Relaxed structures: InAs0.3125P0.6875/In0.625Ga0.375As0.875P0.125 on InP(001)

Each layer is strained to the substrate's lattice, and an alloy is one quasirandom cell.

A superlattice of the two layers (As31Ga9In39P17), relaxed in r2SCAN:
96
Lattice="8.3226 0 0 0 8.3226 0 0 0 35.7832" pbc="T T T"
In 4.186 8.3 0.709
In 8.298 8.315 0.734
In 0.013 4.168 0.777
In 4.151 4.183 0.75
P 6.231 0.01 2.209
P 6.233 4.152 2.224
P 2.092 4.166 2.255
As 2.09 8.316 2.257
In 6.2 2.073 3.713
In 6.239 6.25 3.676
In 2.125 2.121 3.772
In 2.082 6.198 3.763
P 4.182 2.075 5.269
As 8.305 2.074 5.262
As 4.187 6.247 5.281
As 8.295 6.248 5.278
In 4.165 0.043 6.811
In 4.212 4.118 6.778
In 8.269 4.156 6.818
In 8.319 0.005 6.85
P 2.09 0.007 8.304
P 6.232 0.007 8.308
As 2.09 4.156 8.301
P 6.229 4.154 8.312
In 2.081 2.041 9.825
In 6.239 2.084 9.779
In 6.234 6.239 9.771
In 2.086 6.283 9.818
P 4.178 2.082 11.265
P 8.304 2.082 11.258
P 4.177 6.241 11.271
P 8.305 6.24 11.266
In 4.212 0.003 12.721
In 8.269 0.009 12.721
In 4.165 4.158 12.741
In 8.317 4.151 12.742
As 2.079 0.022 14.216
P 6.24 0.015 14.246
P 2.081 4.138 14.208
P 6.24 4.147 14.226
In 6.204 2.086 15.735
In 2.073 6.198 15.681
In 6.248 6.237 15.677
In 2.117 2.124 15.766
As 4.153 6.237 17.223
P 4.169 2.088 17.262
As 8.314 2.087 17.29
As 0.007 6.236 17.257
In 4.139 0.025 18.759
In 4.149 4.139 18.762
In 0.016 4.174 18.848
In 0.026 8.31 18.841
As 6.208 4.243 20.344
As 6.209 8.243 20.343
As 2.119 0.016 20.424
As 2.12 4.149 20.406
Ga 2.124 6.234 21.749
Ga 6.186 6.238 21.75
Ga 2.127 2.093 21.793
In 6.194 2.086 21.813
As 8.319 6.226 23.01
As 0.112 2.102 23.155
As 4.151 6.23 23.203
As 4.046 2.099 23.333
In 0.038 8.279 24.598
Ga 4.117 8.287 24.606
In 0.032 4.213 24.667
Ga 4.123 4.206 24.68
As 6.142 0 25.981
P 6.138 4.168 25.976
P 2.181 4.27 26.089
As 2.178 8.214 26.102
In 2.122 2.127 27.507
In 6.198 2.128 27.498
Ga 2.134 6.187 27.492
In 6.207 6.2 27.502
As 0.119 6.223 28.897
As 8.321 2.092 29.023
As 4.055 6.223 28.992
As 4.161 2.09 29.118
In 0.048 8.276 30.531
In 0.05 4.201 30.558
In 4.119 4.201 30.623
In 4.122 8.275 30.597
As 6.264 4.281 32.086
As 6.264 8.201 32.082
As 2.065 4.164 32.232
As 2.065 8.318 32.214
In 6.249 2.084 33.505
Ga 6.258 6.236 33.544
Ga 2.072 2.077 33.572
Ga 2.066 6.243 33.58
As 4.174 6.232 34.897
As 8.312 6.232 34.939
As 0.08 2.089 34.987
As 4.083 2.089 34.97
